Relaxed structures from a DFT study of these cases:
- the reaction MgCl2* + TMEDA(g) → MgCl2(TMEDA)* (TMEDA = tetramethylethylenediamine) at a top Mg atom (originally bonded to 5 O) on bare MgO(100)
- the reaction MgCl2(TMEDA)* + 2 H* (on O) → Mg vacancy holding 2 H + MgCl2(TMEDA)(g) (TMEDA = tetramethylethylenediamine) at a top Mg atom (originally bonded to 5 O) on bare MgO(100)
- the reaction Mg* + 2 HCl(g) + TMEDA(g) → Mg vacancy holding 2 H + MgCl2(TMEDA)(g) (TMEDA = tetramethylethylenediamine) at a top Mg atom (originally bonded to 5 O) on bare MgO(100)
- the etch reaction MgO(s) + 2 HCl(g) + TMEDA(g) → MgCl2(TMEDA)(g) + H2O(g) (TMEDA = tetramethylethylenediamine) of bulk MgO (Fm-3m)
- a top Mg atom (originally bonded to 5 O) carrying 2 Cl (the surface has 2 H on its O atoms) on bare MgO(100)
- a top Mg atom (originally bonded to 5 O) carrying 2 Cl and 1 TMEDA (the surface has 2 H on its O atoms; TMEDA = tetramethylethylenediamine) on bare MgO(100)

They can include metastable forms and reference structures, such as a clean host or a free molecule. Learned potentials proposed many of the starting structures, and made any amorphous part.

A slab (C6Cl2H18Mg48N2O48), relaxed in r2SCAN+rVV10 with the first 32 atoms held:
124
Lattice="11.8655 0 0 0 11.8655 0 0 0 25" pbc="T T F"
O 1.464 1.476 6
O 4.431 1.476 6
O 7.397 1.476 6
O 10.364 1.476 6
Mg 2.948 2.96 6.04
Mg 5.915 2.96 6.04
Mg 8.881 2.96 6.04
Mg 11.847 2.96 6.04
O 1.464 4.442 6
O 4.431 4.442 6
O 7.397 4.442 6
O 10.364 4.442 6
Mg 2.948 5.926 6.04
Mg 5.915 5.926 6.04
Mg 8.881 5.926 6.04
Mg 11.847 5.926 6.04
O 1.464 7.408 6
O 4.431 7.408 6
O 7.397 7.408 6
O 10.364 7.408 6
Mg 2.948 8.892 6.04
Mg 5.915 8.892 6.04
Mg 8.881 8.892 6.04
Mg 11.847 8.892 6.04
O 1.464 10.375 6
O 4.431 10.375 6
O 7.397 10.375 6
O 10.364 10.375 6
Mg 2.948 11.859 6.04
Mg 5.915 11.859 6.04
Mg 8.881 11.859 6.04
Mg 11.847 11.859 6.04
O 2.962 0.009 8.132
O 8.871 0.002 8.144
Mg 1.477 1.481 8.118
Mg 4.473 1.509 8.105
Mg 7.367 1.507 8.143
Mg 10.366 1.473 8.124
O 5.927 2.949 8.064
O 2.951 2.964 8.128
O 11.852 2.958 8.112
Mg 7.367 4.402 8.104
Mg 10.354 4.436 8.124
Mg 1.462 4.456 8.104
O 2.935 5.938 8.113
O 5.91 5.922 8.13
O 8.863 5.911 8.132
O 11.841 5.935 8.107
Mg 1.461 7.413 8.108
Mg 4.417 7.412 8.104
Mg 7.392 7.396 8.119
Mg 10.365 7.407 8.108
O 2.938 8.898 8.108
O 5.916 8.887 8.113
O 8.887 8.882 8.115
O 11.845 8.893 8.116
Mg 1.467 10.374 8.108
Mg 4.438 10.385 8.125
Mg 7.4 10.374 8.125
Mg 10.369 10.37 8.117
O 11.858 11.85 8.113
O 5.937 0.013 8.182
O 8.861 2.938 8.181
Mg 4.464 4.409 8.176
O 10.426 1.444 10.201
O 1.5 1.482 10.246
O 4.375 1.467 10.228
Mg 2.908 3.05 10.18
Mg 11.857 2.961 10.196
O 1.427 4.457 10.229
O 7.401 4.488 10.245
O 10.369 4.466 10.187
Mg 11.841 5.925 10.184
Mg 2.914 5.958 10.193
Mg 5.818 5.962 10.183
Mg 8.927 5.957 10.203
O 1.452 7.42 10.236
O 4.415 7.445 10.228
O 7.39 7.37 10.249
O 10.365 7.414 10.238
Mg 2.947 8.897 10.184
Mg 5.91 8.881 10.195
Mg 8.88 8.874 10.191
Mg 11.849 8.891 10.195
O 7.427 10.315 10.211
O 1.46 10.373 10.238
O 4.41 10.367 10.189
O 10.381 10.358 10.245
Mg 2.916 11.812 10.205
Mg 8.937 11.805 10.212
Mg 0 11.859 10.19
Mg 8.999 2.911 10.332
O 4.339 4.535 10.278
Mg 5.96 11.744 10.334
H 5.048 2.099 10.513
H 6.751 3.809 10.472
O 7.514 1.365 10.663
H 4.493 3.566 12.399
Mg 7.299 1.597 12.654
Cl 9.152 3.145 12.817
H 6.424 4.83 12.846
Cl 5.652 11.706 12.817
H 4.206 2 13.222
C 4.548 3.026 13.351
N 5.951 3.027 13.813
C 6.387 4.434 13.861
H 3.905 3.54 14.079
H 7.386 4.517 14.278
H 5.68 5.028 14.455
H 9.816 11.854 14.556
H 9.9 1.745 14.744
H 7.729 10.701 14.828
N 7.964 0.923 14.881
C 9.417 0.842 15.104
H 5.379 1.549 15.166
C 6.007 2.441 15.174
H 8.091 2.926 15.44
C 7.382 11.548 15.418
H 6.299 11.564 15.355
C 7.419 2.084 15.613
H 5.568 3.148 15.893
H 9.637 0.702 16.172
H 7.689 11.412 16.465
H 7.418 1.88 16.695

A slab (C6Cl2H18Mg48N2O48), relaxed in r2SCAN+rVV10 with the first 32 atoms held:
124
Lattice="11.8655 0 0 0 11.8655 0 0 0 25" pbc="T T F"
O 1.464 1.476 6
O 4.431 1.476 6
O 7.397 1.476 6
O 10.364 1.476 6
Mg 2.948 2.96 6.04
Mg 5.915 2.96 6.04
Mg 8.881 2.96 6.04
Mg 11.847 2.96 6.04
O 1.464 4.442 6
O 4.431 4.442 6
O 7.397 4.442 6
O 10.364 4.442 6
Mg 2.948 5.926 6.04
Mg 5.915 5.926 6.04
Mg 8.881 5.926 6.04
Mg 11.847 5.926 6.04
O 1.464 7.408 6
O 4.431 7.408 6
O 7.397 7.408 6
O 10.364 7.408 6
Mg 2.948 8.892 6.04
Mg 5.915 8.892 6.04
Mg 8.881 8.892 6.04
Mg 11.847 8.892 6.04
O 1.464 10.375 6
O 4.431 10.375 6
O 7.397 10.375 6
O 10.364 10.375 6
Mg 2.948 11.859 6.04
Mg 5.915 11.859 6.04
Mg 8.881 11.859 6.04
Mg 11.847 11.859 6.04
O 2.966 0 8.136
O 8.87 0.003 8.141
Mg 1.488 1.489 8.136
Mg 4.469 1.521 8.146
Mg 7.353 1.512 8.126
Mg 10.377 1.468 8.108
O 5.93 2.951 8.056
O 8.884 2.959 8.134
O 11.844 2.96 8.113
Mg 1.489 4.439 8.129
Mg 7.361 4.41 8.089
Mg 10.378 4.449 8.106
O 2.936 5.942 8.106
O 5.928 5.928 8.132
O 8.867 5.911 8.137
O 11.832 5.935 8.11
Mg 1.461 7.403 8.107
Mg 4.413 7.402 8.103
Mg 7.39 7.4 8.112
Mg 10.366 7.41 8.107
O 2.935 8.897 8.106
O 5.914 8.891 8.112
O 8.881 8.884 8.118
O 11.841 8.891 8.114
Mg 1.461 10.372 8.106
Mg 4.423 10.376 8.124
Mg 7.39 10.382 8.129
Mg 10.365 10.368 8.108
O 11.843 11.846 8.108
O 5.901 0.015 8.199
O 2.978 2.94 8.172
Mg 4.464 4.402 8.199
O 1.438 1.447 10.202
O 10.389 1.465 10.237
Mg 0.05 2.955 10.202
Mg 9.022 2.959 10.159
O 1.427 4.471 10.188
O 10.348 4.461 10.244
O 4.385 4.575 10.242
Mg 2.917 5.934 10.203
Mg 11.856 5.924 10.188
Mg 5.807 5.983 10.193
Mg 8.917 5.98 10.19
O 1.449 7.421 10.237
O 10.36 7.416 10.239
O 4.412 7.452 10.225
Mg 2.935 8.875 10.174
Mg 5.905 8.874 10.183
Mg 8.872 8.881 10.191
Mg 11.845 8.885 10.19
O 4.4 10.316 10.233
O 7.406 10.342 10.209
O 1.448 10.358 10.239
O 10.374 10.357 10.241
Mg 2.886 11.83 10.192
Mg 8.94 11.779 10.212
Mg 11.854 11.864 10.176
O 7.578 1.46 10.264
O 7.449 4.427 10.286
O 7.389 7.377 10.251
Mg 5.838 11.737 10.319
Mg 3.013 3.025 10.363
H 6.653 3.888 10.438
O 4.317 1.293 10.678
H 7.054 1.688 11.04
H 1.775 11.115 12.483
Mg 4.377 1.468 12.666
Cl 6.466 0.243 12.796
H 3.926 10.107 12.769
Cl 2.685 3.129 12.869
H 1.404 0.787 13.305
C 1.832 11.658 13.43
C 3.836 10.424 13.811
N 3.241 11.773 13.855
H 4.836 10.434 14.234
H 1.255 11.091 14.174
H 3.207 9.714 14.365
H 6.739 3.341 14.706
H 7.045 1.602 14.834
N 5.021 2.169 14.986
H 4.543 4.212 15.007
C 3.264 0.428 15.241
C 6.449 2.424 15.22
H 2.538 1.242 15.29
H 5.393 0.176 15.455
H 3.214 3.17 15.46
C 4.286 3.308 15.555
C 4.631 0.927 15.675
H 2.923 11.508 15.931
H 6.651 2.553 16.294
H 4.551 3.437 16.615
H 4.627 1.08 16.766

A slab (C6Cl2H18Mg48N2O48), relaxed in r2SCAN+rVV10 with the first 32 atoms held:
124
Lattice="11.8655 0 0 0 11.8655 0 0 0 25" pbc="T T F"
O 1.464 1.476 6
O 4.431 1.476 6
O 7.397 1.476 6
O 10.364 1.476 6
Mg 2.948 2.96 6.04
Mg 5.915 2.96 6.04
Mg 8.881 2.96 6.04
Mg 11.847 2.96 6.04
O 1.464 4.442 6
O 4.431 4.442 6
O 7.397 4.442 6
O 10.364 4.442 6
Mg 2.948 5.926 6.04
Mg 5.915 5.926 6.04
Mg 8.881 5.926 6.04
Mg 11.847 5.926 6.04
O 1.464 7.408 6
O 4.431 7.408 6
O 7.397 7.408 6
O 10.364 7.408 6
Mg 2.948 8.892 6.04
Mg 5.915 8.892 6.04
Mg 8.881 8.892 6.04
Mg 11.847 8.892 6.04
O 1.464 10.375 6
O 4.431 10.375 6
O 7.397 10.375 6
O 10.364 10.375 6
Mg 2.948 11.859 6.04
Mg 5.915 11.859 6.04
Mg 8.881 11.859 6.04
Mg 11.847 11.859 6.04
O 5.93 2.972 8.047
O 8.871 0.013 8.144
Mg 1.473 1.459 8.106
Mg 10.365 1.469 8.119
O 2.95 2.971 8.133
O 11.849 2.961 8.11
Mg 1.483 4.435 8.115
Mg 4.476 4.391 8.114
Mg 7.361 4.398 8.123
Mg 10.365 4.443 8.115
O 2.967 5.912 8.144
O 8.871 5.919 8.139
O 11.856 5.932 8.111
Mg 1.466 7.413 8.105
Mg 4.424 7.416 8.11
Mg 7.404 7.421 8.109
Mg 10.37 7.419 8.106
O 2.934 8.874 8.105
O 5.916 8.884 8.111
O 8.888 8.893 8.116
O 11.843 8.89 8.116
Mg 1.465 10.374 8.108
Mg 4.421 10.389 8.113
Mg 7.384 10.397 8.133
Mg 10.362 10.378 8.113
O 2.925 11.842 8.1
O 11.836 11.85 8.111
O 5.93 0.011 8.164
Mg 4.472 1.509 8.194
Mg 7.347 1.516 8.161
O 8.865 2.954 8.178
O 5.921 5.92 8.152
O 4.3 1.396 10.223
O 1.422 1.462 10.224
O 10.412 1.469 10.245
Mg 2.919 2.845 10.19
Mg 8.996 2.928 10.244
Mg 0.007 2.957 10.181
O 1.486 4.439 10.245
O 10.397 4.463 10.195
Mg 11.863 5.926 10.166
Mg 2.893 5.974 10.209
Mg 8.963 5.997 10.201
Mg 5.919 6.067 10.181
O 1.455 7.412 10.238
O 4.42 7.412 10.238
O 7.412 7.431 10.242
O 10.383 7.426 10.243
Mg 2.944 8.9 10.185
Mg 5.905 8.941 10.197
Mg 8.871 8.912 10.19
Mg 11.85 8.899 10.195
O 4.393 10.322 10.166
O 1.446 10.362 10.234
O 7.4 10.365 10.219
O 10.367 10.37 10.25
Mg 2.926 11.823 10.207
Mg 8.901 11.818 10.209
Mg 11.855 11.855 10.186
O 4.398 4.545 10.295
O 7.503 4.57 10.311
Mg 5.793 11.848 10.295
O 7.575 1.423 10.601
H 4.876 3.941 10.885
H 7.06 4.132 11.059
Mg 6.889 1.598 12.399
H 11.832 4.631 12.535
H 9.94 6.047 12.626
H 9.397 11.4 12.66
Cl 5.448 11.707 12.884
H 10.108 1.652 12.993
Cl 6.077 3.72 12.954
H 11.77 2.997 13.195
C 11.399 4.017 13.326
N 9.947 4.051 13.253
H 8.387 5.445 13.277
C 9.473 5.418 13.391
H 7.897 10.798 13.411
C 8.789 11.403 13.568
N 8.398 0.919 13.909
C 9.633 1.727 13.976
C 9.37 3.2 14.285
H 8.297 3.394 14.296
H 11.773 4.387 14.297
H 9.731 5.857 14.371
H 9.399 10.97 14.371
H 10.312 1.274 14.714
H 6.876 0.231 15.18
C 7.736 0.897 15.227
H 9.759 3.468 15.285
H 7.388 1.894 15.493
H 8.435 0.543 15.997

A slab (C6Cl2H18Mg48N2O48), relaxed in r2SCAN+rVV10 with the first 32 atoms held:
124
Lattice="11.8655 0 0 0 11.8655 0 0 0 25" pbc="T T F"
O 1.464 1.476 6
O 4.431 1.476 6
O 7.397 1.476 6
O 10.364 1.476 6
Mg 2.948 2.96 6.04
Mg 5.915 2.96 6.04
Mg 8.881 2.96 6.04
Mg 11.847 2.96 6.04
O 1.464 4.442 6
O 4.431 4.442 6
O 7.397 4.442 6
O 10.364 4.442 6
Mg 2.948 5.926 6.04
Mg 5.915 5.926 6.04
Mg 8.881 5.926 6.04
Mg 11.847 5.926 6.04
O 1.464 7.408 6
O 4.431 7.408 6
O 7.397 7.408 6
O 10.364 7.408 6
Mg 2.948 8.892 6.04
Mg 5.915 8.892 6.04
Mg 8.881 8.892 6.04
Mg 11.847 8.892 6.04
O 1.464 10.375 6
O 4.431 10.375 6
O 7.397 10.375 6
O 10.364 10.375 6
Mg 2.948 11.859 6.04
Mg 5.915 11.859 6.04
Mg 8.881 11.859 6.04
Mg 11.847 11.859 6.04
O 5.901 2.97 8.046
O 2.96 0.018 8.143
Mg 1.462 1.464 8.113
Mg 4.486 1.511 8.14
Mg 10.354 1.459 8.107
O 8.879 2.966 8.138
O 11.849 2.964 8.114
Mg 1.462 4.444 8.117
Mg 4.471 4.404 8.113
Mg 7.355 4.391 8.114
Mg 10.348 4.435 8.121
O 2.949 5.918 8.136
O 5.91 5.924 8.147
O 8.866 5.912 8.143
O 11.844 5.925 8.124
Mg 1.456 7.419 8.107
Mg 4.424 7.423 8.109
Mg 7.405 7.418 8.11
Mg 10.365 7.412 8.11
O 2.937 8.891 8.112
O 5.914 8.886 8.111
O 8.894 8.876 8.107
O 11.85 8.889 8.116
Mg 1.469 10.378 8.115
Mg 4.443 10.396 8.132
Mg 7.402 10.391 8.121
Mg 10.362 10.372 8.108
O 8.899 11.845 8.106
O 11.856 11.849 8.108
O 5.899 0.015 8.168
Mg 7.353 1.507 8.21
O 2.961 2.953 8.156
O 1.423 1.472 10.225
O 10.408 1.459 10.225
Mg 8.911 2.847 10.196
Mg 2.87 2.909 10.181
Mg 11.825 2.951 10.184
O 4.31 4.566 10.236
Mg 11.833 5.922 10.196
Mg 2.87 6.003 10.196
Mg 8.938 5.976 10.208
Mg 5.911 6.068 10.18
O 1.446 7.423 10.241
O 4.416 7.431 10.239
O 7.408 7.414 10.238
O 10.374 7.412 10.242
Mg 2.955 8.915 10.189
Mg 5.918 8.946 10.204
Mg 8.881 8.901 10.188
Mg 11.845 8.899 10.196
O 7.431 10.327 10.18
O 1.46 10.373 10.246
O 4.417 10.362 10.195
O 10.381 10.362 10.234
Mg 2.943 11.816 10.223
Mg 8.9 11.82 10.207
Mg 11.84 11.851 10.179
O 7.523 1.392 10.265
O 1.45 4.442 10.257
O 10.349 4.435 10.251
O 7.448 4.542 10.273
Mg 6.004 11.852 10.327
O 4.261 1.449 10.635
H 6.957 3.974 10.887
H 4.767 4.148 10.989
H 1.962 0.775 12.348
Mg 4.981 1.714 12.456
H 2.106 3.012 12.748
Cl 5.681 3.945 12.817
Cl 5.986 11.527 12.879
H 3.005 11.448 13.197
C 2.39 0.479 13.309
N 3.222 1.584 13.824
C 2.429 2.824 13.774
H 1.562 0.26 13.997
H 3.025 3.672 14.102
H 1.529 2.739 14.4
H 3.942 0.228 15.225
C 3.567 1.252 15.229
N 5.944 1.936 15.436
H 7.805 2.883 15.426
H 6.419 3.975 15.419
H 7.486 0.54 15.583
H 4.334 3.213 15.68
H 5.885 11.709 15.687
H 2.638 1.259 15.819
C 6.804 3.043 15.827
C 4.581 2.17 15.887
C 6.485 0.7 15.983
H 6.881 3.134 16.925
H 4.494 2.039 16.983
H 6.544 0.739 17.086

A slab (C6Cl2H18Mg48N2O48), relaxed in r2SCAN+rVV10 with the first 32 atoms held:
124
Lattice="11.8655 0 0 0 11.8655 0 0 0 25" pbc="T T F"
O 1.464 1.476 6
O 4.431 1.476 6
O 7.397 1.476 6
O 10.364 1.476 6
Mg 2.948 2.96 6.04
Mg 5.915 2.96 6.04
Mg 8.881 2.96 6.04
Mg 11.847 2.96 6.04
O 1.464 4.442 6
O 4.431 4.442 6
O 7.397 4.442 6
O 10.364 4.442 6
Mg 2.948 5.926 6.04
Mg 5.915 5.926 6.04
Mg 8.881 5.926 6.04
Mg 11.847 5.926 6.04
O 1.464 7.408 6
O 4.431 7.408 6
O 7.397 7.408 6
O 10.364 7.408 6
Mg 2.948 8.892 6.04
Mg 5.915 8.892 6.04
Mg 8.881 8.892 6.04
Mg 11.847 8.892 6.04
O 1.464 10.375 6
O 4.431 10.375 6
O 7.397 10.375 6
O 10.364 10.375 6
Mg 2.948 11.859 6.04
Mg 5.915 11.859 6.04
Mg 8.881 11.859 6.04
Mg 11.847 11.859 6.04
O 2.957 0.01 8.128
Mg 1.477 1.485 8.126
Mg 4.467 1.504 8.109
Mg 10.367 1.462 8.103
O 5.91 2.969 8.08
O 8.875 2.959 8.137
O 11.843 2.959 8.119
Mg 1.47 4.445 8.122
Mg 7.362 4.416 8.088
Mg 10.356 4.436 8.117
O 2.951 5.918 8.134
O 8.867 5.909 8.131
O 11.834 5.929 8.115
Mg 1.46 7.412 8.111
Mg 4.42 7.414 8.1
Mg 7.393 7.403 8.115
Mg 10.367 7.411 8.104
O 2.933 8.905 8.099
O 5.919 8.893 8.103
O 8.889 8.88 8.11
O 11.845 8.891 8.114
Mg 1.463 10.375 8.101
Mg 4.444 10.397 8.122
Mg 7.397 10.386 8.115
Mg 10.367 10.37 8.107
O 8.897 11.846 8.113
O 11.855 11.852 8.112
O 5.915 -0.001 8.153
Mg 7.352 1.493 8.195
O 2.964 2.97 8.179
Mg 4.463 4.408 8.185
O 5.907 5.914 8.164
O 1.473 1.456 10.222
O 10.409 1.459 10.232
Mg 8.93 2.861 10.184
Mg 11.842 2.957 10.2
O 1.415 4.47 10.205
Mg 11.839 5.926 10.194
Mg 2.899 5.987 10.206
Mg 8.923 5.969 10.184
O 1.447 7.425 10.232
O 7.413 7.394 10.221
O 10.368 7.408 10.234
O 4.397 7.473 10.152
Mg 2.945 8.905 10.171
Mg 5.905 8.902 10.161
Mg 8.885 8.883 10.18
Mg 11.848 8.893 10.194
O 7.422 10.314 10.218
O 1.46 10.37 10.233
O 4.417 10.393 10.211
O 10.377 10.362 10.238
Mg 2.907 11.813 10.179
Mg 8.918 11.818 10.178
Mg 11.856 11.854 10.19
O 7.502 1.39 10.284
O 4.402 1.455 10.285
Mg 2.837 3 10.332
H 6.748 3.753 10.326
O 10.321 4.436 10.253
O 7.408 4.462 10.278
Mg 5.856 6.07 10.277
H 5.133 2.083 10.378
Mg 6.005 11.786 10.376
O 4.382 4.536 10.48
H 7.101 1.891 12.3
Mg 4.74 4.271 12.392
H 8.035 4.077 12.63
H 5.021 9.597 12.729
N 5.912 11.514 12.815
H 7.331 9.975 12.873
H 3.886 10.944 12.888
H 8.021 11.596 12.945
Cl 2.815 3.112 12.972
Cl 5.336 6.44 12.979
H 4.682 1.313 13.067
C 4.859 10.565 13.201
C 6.734 1.928 13.335
C 7.194 10.973 13.286
C 5.609 0.923 13.493
N 6.344 3.325 13.64
C 7.593 4.115 13.625
H 7.373 5.151 13.867
H 7.565 1.662 14.003
H 4.847 10.42 14.291
H 8.304 3.703 14.352
H 7.223 10.915 14.385
H 5.419 0.725 14.561
C 5.773 3.419 15.002
H 4.822 2.893 15.051
H 5.605 4.47 15.238
H 6.468 2.993 15.737
